Relaxed structures from a DFT study of CH3N adsorbed on Al/Co-terminated CoAl(110)

They can include metastable forms and reference structures, such as a clean host or a free molecule. Learned potentials proposed many of the starting structures, and made any amorphous part.

A slab (Al32CCo32H3N), relaxed in rev-vdW-DF2 with the first 32 atoms held:
69
Lattice="9.8332 0 0 -3.2777 9.2708 0 0 0 22.5" pbc="T T F"
Al 0 0 6
Co 2.458 0 6
Al 4.917 0 6
Co 7.375 0 6
Co -0.819 2.318 6
Al 1.639 2.318 6
Co 4.097 2.318 6
Al 6.555 2.318 6
Al -1.639 4.635 6
Co 0.819 4.635 6
Al 3.278 4.635 6
Co 5.736 4.635 6
Co -2.458 6.953 6
Al 0 6.953 6
Co 2.458 6.953 6
Al 4.917 6.953 6
Co 0.819 1.159 8.007
Al 3.278 1.159 8.007
Co 5.736 1.159 8.007
Al 8.194 1.159 8.007
Al 0 3.477 8.007
Co 2.458 3.477 8.007
Al 4.917 3.477 8.007
Co 7.375 3.477 8.007
Co -0.819 5.794 8.007
Al 1.639 5.794 8.007
Co 4.097 5.794 8.007
Al 6.555 5.794 8.007
Al -1.639 8.112 8.007
Co 0.819 8.112 8.007
Al 3.278 8.112 8.007
Co 5.736 8.112 8.007
Co 7.363 0.001 10
Al 9.816 0.012 10.021
Al 1.642 2.314 9.993
Co 4.103 2.307 9.999
Al 6.557 2.316 10.02
Co 9.009 2.329 10
Al -1.633 4.646 10.031
Co 0.817 4.629 10
Al 3.292 4.625 10.018
Co 5.749 4.633 9.999
Al 0.008 6.947 10.003
Co -2.443 6.971 10.026
Co 2.463 6.958 10
Al 4.921 6.951 9.993
Co -0.831 9.25 10.026
Al 1.631 9.261 10.031
Co 5.739 1.145 11.949
Co 0.832 1.221 11.922
Co 2.47 3.417 11.93
Co 7.389 3.479 11.949
Co 4.158 5.804 11.93
Co 5.682 8.079 11.923
Co -0.681 5.843 12.017
Co 0.819 7.965 12.017
Al 3.293 1.119 12.124
Al 8.21 1.148 12.127
Al 4.922 3.473 12.127
Al 1.766 5.704 12.091
Al 6.598 5.793 12.124
Al 0.007 3.501 12.161
Al 3.257 8.097 12.162
Al -1.794 8.221 12.205
N -0.519 7.32 13.225
C -0.321 7.18 14.661
H 0.548 6.543 14.895
H -1.212 6.727 15.128
H -0.155 8.169 15.123

A slab (Al32CCo32H3N), relaxed in rev-vdW-DF2 with the first 32 atoms held:
69
Lattice="9.8332 0 0 -3.2777 9.2708 0 0 0 22.5" pbc="T T F"
Al 0 0 6
Co 2.458 0 6
Al 4.917 0 6
Co 7.375 0 6
Co -0.819 2.318 6
Al 1.639 2.318 6
Co 4.097 2.318 6
Al 6.555 2.318 6
Al -1.639 4.635 6
Co 0.819 4.635 6
Al 3.278 4.635 6
Co 5.736 4.635 6
Co -2.458 6.953 6
Al 0 6.953 6
Co 2.458 6.953 6
Al 4.917 6.953 6
Co 0.819 1.159 8.007
Al 3.278 1.159 8.007
Co 5.736 1.159 8.007
Al 8.194 1.159 8.007
Al 0 3.477 8.007
Co 2.458 3.477 8.007
Al 4.917 3.477 8.007
Co 7.375 3.477 8.007
Co -0.819 5.794 8.007
Al 1.639 5.794 8.007
Co 4.097 5.794 8.007
Al 6.555 5.794 8.007
Al -1.639 8.112 8.007
Co 0.819 8.112 8.007
Al 3.278 8.112 8.007
Co 5.736 8.112 8.007
Co 2.459 0 10.003
Al 4.917 0.017 10.006
Co 7.375 0 10
Al 1.626 2.318 10.03
Co 4.067 2.339 10.023
Al 6.54 2.312 10.006
Co 9.004 2.304 9.992
Al -1.634 4.625 10.03
Co 0.819 4.636 9.974
Al 3.273 4.647 10.03
Co 5.736 4.635 10.003
Co -2.428 6.932 10.023
Al 0.012 6.952 10.03
Co 2.468 6.968 9.991
Al 4.932 6.959 10.007
Al 6.555 9.254 10.007
Co 0.801 1.095 11.927
Co 5.714 1.174 11.941
Co 7.323 3.433 11.925
Co 4.151 5.833 11.927
Co 5.76 8.095 11.941
Co 0.843 8.175 11.925
Co 2.404 3.515 11.972
Co -0.757 5.75 11.977
Al 3.253 1.187 12.148
Al -0.087 3.345 12.095
Al 4.882 3.491 12.148
Al 6.595 5.778 12.145
Al 1.734 5.92 12.094
Al -1.61 8.081 12.145
Al 8.171 1.123 12.159
Al 3.304 8.146 12.159
N 0.769 4.671 13.119
C 0.738 4.695 14.6
H 1.56 4.085 15.006
H -0.214 4.292 14.979
H 0.85 5.724 14.978

A slab (Al32CCo32H3N), relaxed in rev-vdW-DF2 with the first 32 atoms held:
69
Lattice="9.8332 0 0 -3.2777 9.2708 0 0 0 22.5" pbc="T T F"
Al 0 0 6
Co 2.458 0 6
Al 4.917 0 6
Co 7.375 0 6
Co -0.819 2.318 6
Al 1.639 2.318 6
Co 4.097 2.318 6
Al 6.555 2.318 6
Al -1.639 4.635 6
Co 0.819 4.635 6
Al 3.278 4.635 6
Co 5.736 4.635 6
Co -2.458 6.953 6
Al 0 6.953 6
Co 2.458 6.953 6
Al 4.917 6.953 6
Co 0.819 1.159 8.007
Al 3.278 1.159 8.007
Co 5.736 1.159 8.007
Al 8.194 1.159 8.007
Al 0 3.477 8.007
Co 2.458 3.477 8.007
Al 4.917 3.477 8.007
Co 7.375 3.477 8.007
Co -0.819 5.794 8.007
Al 1.639 5.794 8.007
Co 4.097 5.794 8.007
Al 6.555 5.794 8.007
Al -1.639 8.112 8.007
Co 0.819 8.112 8.007
Al 3.278 8.112 8.007
Co 5.736 8.112 8.007
Al 0.005 -0.001 10.015
Co 2.459 0.009 9.997
Co 7.403 0.003 10.042
Al 1.633 2.311 10.03
Co 4.087 2.318 9.996
Al 6.536 2.33 10.014
Co 9.003 2.298 10.03
Al -1.634 4.632 9.986
Co 0.827 4.625 9.993
Al 3.279 4.632 10.016
Co 5.729 4.646 9.989
Al 0.017 6.943 10.011
Co 2.471 6.95 9.992
Al 4.924 6.964 10.046
Co 7.367 6.959 10.012
Al 1.64 9.266 9.99
Co 5.67 1.127 11.916
Co 2.469 3.471 11.949
Co 7.386 3.541 11.912
Co -0.81 5.74 11.924
Co 4.093 5.779 11.948
Co 0.87 8.115 11.93
Co 0.869 1.017 12.022
Al 0.012 3.451 12.104
Al 4.935 3.462 12.134
Al 1.636 5.787 12.136
Al 6.57 5.776 12.097
Al -1.5 8.024 12.059
Al 3.271 8.105 12.094
Co 5.819 8.131 12.129
Al 3.274 1.145 12.157
Al 8.007 1.297 12.175
N 9.338 0.514 13.198
H 5.933 7.704 13.787
C 6.037 8.829 14.241
H -2.859 8.753 14.814
H 5.155 8.898 14.898
